Relaxed structures from a DFT study of the reaction SiH4(g) → SiH3* + H* (dissociative adsorption; SiH3 goes to the P atom and H to the Si atom) at the two atoms of one dimer (bare Si and bare P) on clean Si(001)-2×1

They can include metastable forms and reference structures, such as a clean host or a free molecule. Learned potentials proposed many of the starting structures, and made any amorphous part.

A slab (H36PSi112, net moment 1 μB), relaxed in r2SCAN+rVV10 with the first 64 atoms held:
149
Lattice="15.3748 0 0 0 15.3748 0 0 0 25" pbc="T T F"
H 1.922 0.789 6
H 5.766 0.789 6
H 9.609 0.789 6
H 13.453 0.789 6
H 1.922 3.055 6
H 5.766 3.055 6
H 9.609 3.055 6
H 13.453 3.055 6
H 1.922 4.633 6
H 5.766 4.633 6
H 9.609 4.633 6
H 13.453 4.633 6
H 1.922 6.899 6
H 5.766 6.899 6
H 9.609 6.899 6
H 13.453 6.899 6
H 1.922 8.476 6
H 5.766 8.476 6
H 9.609 8.476 6
H 13.453 8.476 6
H 1.922 10.742 6
H 5.766 10.742 6
H 9.609 10.742 6
H 13.453 10.742 6
H 1.922 12.32 6
H 5.766 12.32 6
H 9.609 12.32 6
H 13.453 12.32 6
H 1.922 14.586 6
H 5.766 14.586 6
H 9.609 14.586 6
H 13.453 14.586 6
Si 1.922 1.922 6.968
Si 5.766 1.922 6.968
Si 9.609 1.922 6.968
Si 13.453 1.922 6.968
Si 1.922 5.766 6.968
Si 5.766 5.766 6.968
Si 9.609 5.766 6.968
Si 13.453 5.766 6.968
Si 1.922 9.609 6.968
Si 5.766 9.609 6.968
Si 9.609 9.609 6.968
Si 13.453 9.609 6.968
Si 1.922 13.453 6.968
Si 5.766 13.453 6.968
Si 9.609 13.453 6.968
Si 13.453 13.453 6.968
Si 0 1.922 8.327
Si 3.844 1.922 8.327
Si 7.687 1.922 8.327
Si 11.531 1.922 8.327
Si 0 5.766 8.327
Si 3.844 5.766 8.327
Si 7.687 5.766 8.327
Si 11.531 5.766 8.327
Si 0 9.609 8.327
Si 3.844 9.609 8.327
Si 7.687 9.609 8.327
Si 11.531 9.609 8.327
Si 0 13.453 8.327
Si 3.844 13.453 8.327
Si 7.687 13.453 8.327
Si 11.531 13.453 8.327
Si 3.866 0 9.692
Si 7.638 0 9.695
Si 11.546 0 9.692
Si 15.317 0 9.685
Si 3.895 3.843 9.681
Si 7.664 3.841 9.681
Si 11.585 3.844 9.687
Si 15.347 3.846 9.69
Si 3.856 7.687 9.682
Si 7.63 7.687 9.67
Si 11.571 7.687 9.667
Si 15.324 7.688 9.676
Si 3.895 11.532 9.681
Si 7.664 11.533 9.681
Si 11.586 11.53 9.686
Si 15.347 11.528 9.69
Si 1.896 0.001 10.95
Si 1.942 3.842 10.944
Si 9.624 3.824 10.945
Si 1.895 7.688 10.949
Si 9.598 7.687 10.899
Si 1.943 11.535 10.945
Si 9.624 11.549 10.943
Si 9.588 0 10.974
Si 13.428 0 11.144
Si 5.786 3.83 11.132
Si 5.744 7.687 11.125
Si 13.443 7.688 11.129
Si 5.786 11.544 11.132
Si 5.748 0 11.153
Si 13.468 3.849 11.156
Si 13.468 11.525 11.156
Si 9.643 5.772 12.209
Si 9.642 9.602 12.209
Si 1.928 1.924 12.274
Si 9.622 1.923 12.304
Si 1.916 5.763 12.268
Si 1.915 9.613 12.269
Si 9.623 13.45 12.303
Si 1.927 13.453 12.275
Si 5.731 5.765 12.519
Si 5.73 9.609 12.519
Si 5.771 1.926 12.563
Si 13.459 1.921 12.556
Si 13.446 5.787 12.557
Si 13.446 9.588 12.558
Si 5.77 13.449 12.563
Si 13.458 13.454 12.555
Si 7.793 5.719 13.71
Si 7.792 9.653 13.71
Si 0.112 1.815 13.804
Si 7.8 1.818 13.822
Si 3.74 2.03 13.807
Si 11.444 2.037 13.82
Si 3.727 5.651 13.805
Si 11.38 5.765 13.763
Si 0.104 5.87 13.805
Si 0.104 9.505 13.806
Si 11.379 9.61 13.764
Si 3.726 9.725 13.805
Si 3.74 13.347 13.808
Si 11.444 13.335 13.82
Si 0.11 13.561 13.804
Si 7.799 13.555 13.822
Si 2.866 0.001 14.538
Si 0.984 3.842 14.544
Si 2.857 7.688 14.521
Si 0.98 11.534 14.545
Si 10.586 -0.001 14.579
Si 8.749 3.796 14.583
Si 8.718 7.687 14.565
Si 8.753 11.577 14.576
P 10.932 7.687 15.011
Si 10.975 3.917 15.23
Si 10.977 11.457 15.234
Si 8.351 15.373 15.243
Si 0.642 0 15.258
Si 3.214 3.842 15.271
Si 0.643 7.687 15.252
Si 3.211 11.536 15.27
H 5.833 7.635 16.023
H 8.227 7.691 16.366
Si 6.867 7.595 17.08
H 6.895 6.308 17.803
H 6.819 8.775 17.967

A slab (H36PSi112, net moment 1 μB), relaxed in r2SCAN+rVV10 with the first 64 atoms held:
149
Lattice="15.3748 0 0 0 15.3748 0 0 0 25" pbc="T T F"
H 1.922 0.789 6
H 5.766 0.789 6
H 9.609 0.789 6
H 13.453 0.789 6
H 1.922 3.055 6
H 5.766 3.055 6
H 9.609 3.055 6
H 13.453 3.055 6
H 1.922 4.633 6
H 5.766 4.633 6
H 9.609 4.633 6
H 13.453 4.633 6
H 1.922 6.899 6
H 5.766 6.899 6
H 9.609 6.899 6
H 13.453 6.899 6
H 1.922 8.476 6
H 5.766 8.476 6
H 9.609 8.476 6
H 13.453 8.476 6
H 1.922 10.742 6
H 5.766 10.742 6
H 9.609 10.742 6
H 13.453 10.742 6
H 1.922 12.32 6
H 5.766 12.32 6
H 9.609 12.32 6
H 13.453 12.32 6
H 1.922 14.586 6
H 5.766 14.586 6
H 9.609 14.586 6
H 13.453 14.586 6
Si 1.922 1.922 6.968
Si 5.766 1.922 6.968
Si 9.609 1.922 6.968
Si 13.453 1.922 6.968
Si 1.922 5.766 6.968
Si 5.766 5.766 6.968
Si 9.609 5.766 6.968
Si 13.453 5.766 6.968
Si 1.922 9.609 6.968
Si 5.766 9.609 6.968
Si 9.609 9.609 6.968
Si 13.453 9.609 6.968
Si 1.922 13.453 6.968
Si 5.766 13.453 6.968
Si 9.609 13.453 6.968
Si 13.453 13.453 6.968
Si 0 1.922 8.327
Si 3.844 1.922 8.327
Si 7.687 1.922 8.327
Si 11.531 1.922 8.327
Si 0 5.766 8.327
Si 3.844 5.766 8.327
Si 7.687 5.766 8.327
Si 11.531 5.766 8.327
Si 0 9.609 8.327
Si 3.844 9.609 8.327
Si 7.687 9.609 8.327
Si 11.531 9.609 8.327
Si 0 13.453 8.327
Si 3.844 13.453 8.327
Si 7.687 13.453 8.327
Si 11.531 13.453 8.327
Si 3.864 0 9.692
Si 7.637 0 9.694
Si 11.546 0 9.692
Si 15.317 0 9.685
Si 3.894 3.843 9.681
Si 7.664 3.841 9.681
Si 11.586 3.844 9.687
Si 15.347 3.846 9.689
Si 3.856 7.687 9.682
Si 7.629 7.687 9.67
Si 11.572 7.688 9.667
Si 15.325 7.688 9.677
Si 3.894 11.532 9.681
Si 7.664 11.533 9.681
Si 11.586 11.53 9.686
Si 15.348 11.528 9.69
Si 1.942 3.842 10.945
Si 9.624 3.824 10.944
Si 9.599 7.688 10.898
Si 1.943 11.535 10.946
Si 9.624 11.548 10.944
Si 1.895 0.002 10.951
Si 9.587 -0.001 10.973
Si 1.896 7.689 10.95
Si 13.428 0 11.144
Si 5.786 3.83 11.132
Si 5.744 7.688 11.124
Si 13.444 7.688 11.13
Si 5.786 11.544 11.132
Si 5.747 0.001 11.152
Si 13.468 3.849 11.155
Si 13.467 11.524 11.156
Si 9.646 5.773 12.207
Si 9.642 9.601 12.211
Si 1.925 1.925 12.275
Si 9.622 1.923 12.303
Si 1.916 5.764 12.269
Si 1.916 9.614 12.271
Si 9.622 13.449 12.303
Si 1.926 13.453 12.276
Si 5.73 5.765 12.518
Si 5.729 9.609 12.52
Si 5.769 1.925 12.563
Si 13.461 1.921 12.555
Si 13.448 5.787 12.557
Si 13.446 9.588 12.56
Si 5.769 13.45 12.562
Si 13.458 13.453 12.555
Si 7.794 5.721 13.705
Si 7.791 9.65 13.711
Si 0.111 1.818 13.808
Si 7.799 1.815 13.821
Si 3.738 2.031 13.806
Si 11.445 2.035 13.818
Si 3.726 5.653 13.805
Si 11.381 5.764 13.764
Si 0.106 5.87 13.807
Si 0.105 9.507 13.807
Si 11.378 9.608 13.767
Si 3.727 9.725 13.807
Si 3.74 13.348 13.808
Si 11.443 13.333 13.819
Si 0.111 13.56 13.805
Si 7.797 13.557 13.822
Si 2.861 0.002 14.538
Si 0.987 3.843 14.543
Si 2.858 7.69 14.523
Si 0.986 11.535 14.542
Si 8.751 3.795 14.574
Si 8.716 7.686 14.571
Si 8.749 11.577 14.575
Si 10.588 15.372 14.577
P 10.93 7.684 15.013
Si 10.974 3.915 15.229
Si 10.971 11.456 15.234
Si 8.353 15.373 15.243
Si 0.638 0.001 15.26
Si 3.216 3.843 15.272
Si 0.643 7.688 15.253
Si 3.214 11.537 15.272
H 5.81 7.562 16.104
H 8.199 7.716 16.382
Si 6.898 7.232 17.05
H 7.057 5.78 17.256
H 6.81 8 18.311

A slab (H36PSi112, net moment 1 μB), relaxed in r2SCAN+rVV10 with the first 64 atoms held:
149
Lattice="15.3748 0 0 0 15.3748 0 0 0 25" pbc="T T F"
H 1.922 0.789 6
H 5.766 0.789 6
H 9.609 0.789 6
H 13.453 0.789 6
H 1.922 3.055 6
H 5.766 3.055 6
H 9.609 3.055 6
H 13.453 3.055 6
H 1.922 4.633 6
H 5.766 4.633 6
H 9.609 4.633 6
H 13.453 4.633 6
H 1.922 6.899 6
H 5.766 6.899 6
H 9.609 6.899 6
H 13.453 6.899 6
H 1.922 8.476 6
H 5.766 8.476 6
H 9.609 8.476 6
H 13.453 8.476 6
H 1.922 10.742 6
H 5.766 10.742 6
H 9.609 10.742 6
H 13.453 10.742 6
H 1.922 12.32 6
H 5.766 12.32 6
H 9.609 12.32 6
H 13.453 12.32 6
H 1.922 14.586 6
H 5.766 14.586 6
H 9.609 14.586 6
H 13.453 14.586 6
Si 1.922 1.922 6.968
Si 5.766 1.922 6.968
Si 9.609 1.922 6.968
Si 13.453 1.922 6.968
Si 1.922 5.766 6.968
Si 5.766 5.766 6.968
Si 9.609 5.766 6.968
Si 13.453 5.766 6.968
Si 1.922 9.609 6.968
Si 5.766 9.609 6.968
Si 9.609 9.609 6.968
Si 13.453 9.609 6.968
Si 1.922 13.453 6.968
Si 5.766 13.453 6.968
Si 9.609 13.453 6.968
Si 13.453 13.453 6.968
Si 0 1.922 8.327
Si 3.844 1.922 8.327
Si 7.687 1.922 8.327
Si 11.531 1.922 8.327
Si 0 5.766 8.327
Si 3.844 5.766 8.327
Si 7.687 5.766 8.327
Si 11.531 5.766 8.327
Si 0 9.609 8.327
Si 3.844 9.609 8.327
Si 7.687 9.609 8.327
Si 11.531 9.609 8.327
Si 0 13.453 8.327
Si 3.844 13.453 8.327
Si 7.687 13.453 8.327
Si 11.531 13.453 8.327
Si 3.865 0 9.692
Si 7.637 0 9.694
Si 11.546 0 9.692
Si 15.317 0 9.685
Si 3.895 3.843 9.681
Si 7.664 3.841 9.682
Si 11.585 3.845 9.688
Si 15.347 3.847 9.69
Si 3.856 7.687 9.682
Si 7.629 7.687 9.67
Si 11.572 7.687 9.667
Si 15.325 7.687 9.676
Si 3.894 11.532 9.681
Si 7.663 11.533 9.681
Si 11.587 11.53 9.685
Si 15.348 11.528 9.689
Si 1.943 3.842 10.945
Si 9.623 3.826 10.946
Si 1.896 7.687 10.95
Si 9.598 7.686 10.898
Si 1.942 11.533 10.945
Si 9.625 11.549 10.942
Si 1.895 -0.001 10.95
Si 9.588 0.001 10.973
Si 13.429 0.001 11.144
Si 5.786 3.83 11.133
Si 5.743 7.687 11.125
Si 13.444 7.687 11.13
Si 5.785 11.545 11.132
Si 5.747 0 11.152
Si 13.467 3.85 11.156
Si 13.468 11.525 11.155
Si 9.641 5.773 12.212
Si 9.646 9.602 12.207
Si 1.926 1.923 12.274
Si 9.621 1.924 12.304
Si 1.916 5.762 12.27
Si 1.915 9.612 12.269
Si 1.923 13.451 12.276
Si 9.623 13.45 12.3
Si 5.731 5.766 12.521
Si 5.728 9.609 12.518
Si 5.77 1.925 12.564
Si 13.459 1.922 12.555
Si 13.445 5.788 12.559
Si 13.448 9.588 12.558
Si 5.769 13.45 12.563
Si 13.459 13.454 12.553
Si 7.792 5.722 13.713
Si 7.793 9.653 13.704
Si 0.111 1.815 13.805
Si 7.8 1.819 13.821
Si 3.739 2.028 13.806
Si 11.444 2.041 13.82
Si 3.727 5.65 13.807
Si 11.378 5.767 13.767
Si 0.104 5.869 13.807
Si 0.106 9.504 13.807
Si 11.38 9.611 13.764
Si 3.725 9.723 13.806
Si 3.738 13.344 13.807
Si 11.445 13.338 13.817
Si 0.109 13.557 13.808
Si 7.798 13.56 13.82
Si 2.861 -0.001 14.536
Si 0.986 3.841 14.541
Si 2.857 7.686 14.523
Si 0.985 11.531 14.545
Si 10.589 0.002 14.576
Si 8.744 3.798 14.589
Si 8.716 7.688 14.571
Si 8.757 11.58 14.564
P 10.93 7.691 15.012
Si 8.355 0.001 15.242
Si 10.971 3.919 15.234
Si 10.976 11.46 15.23
Si 0.638 0 15.261
Si 3.213 3.839 15.271
Si 0.643 7.686 15.254
Si 3.214 11.533 15.274
H 5.81 7.789 16.103
H 8.201 7.66 16.384
Si 6.894 8.128 17.051
H 7.036 9.582 17.26
H 6.811 7.358 18.31
